Relaxed structures: PtBi2 with Pb on 5 of 16 Bi sites

The cell and atoms relaxed within their starting symmetry. The learned potential PET-MAD chose the sites of any additives.

The crystal (Bi11Pb5Pt8), relaxed in r2SCAN:
24
Lattice="6.8363 0.0091 -0.0069 0.0092 6.9061 0.0183 -0.0135 0.0358 13.323" pbc="T T T"
Bi 5.882 2.065 0.852
Bi 4.409 5.541 0.867
Pt 3.425 1.091 1.725
Pt 0.022 4.511 1.718
Pb 0.899 0.149 2.435
Bi 2.553 3.648 2.418
Bi 4.289 0.215 4.241
Bi 5.964 3.666 4.243
Pt 3.435 4.55 4.948
Pt 6.809 1.116 4.956
Bi 2.44 2.098 5.799
Bi 0.974 5.553 5.793
Pb 4.452 4.865 7.531
Pb 5.779 1.418 7.557
Pt 3.33 2.429 8.386
Pt 0.067 5.878 8.383
Bi 0.812 3.294 9.13
Bi 2.594 6.732 9.131
Bi 4.21 3.277 10.874
Bi 6.008 6.745 10.872
Pt 6.747 2.435 11.596
Pt 3.481 5.877 11.607
Pb 2.367 1.404 12.482
Pb 1.036 4.857 12.47
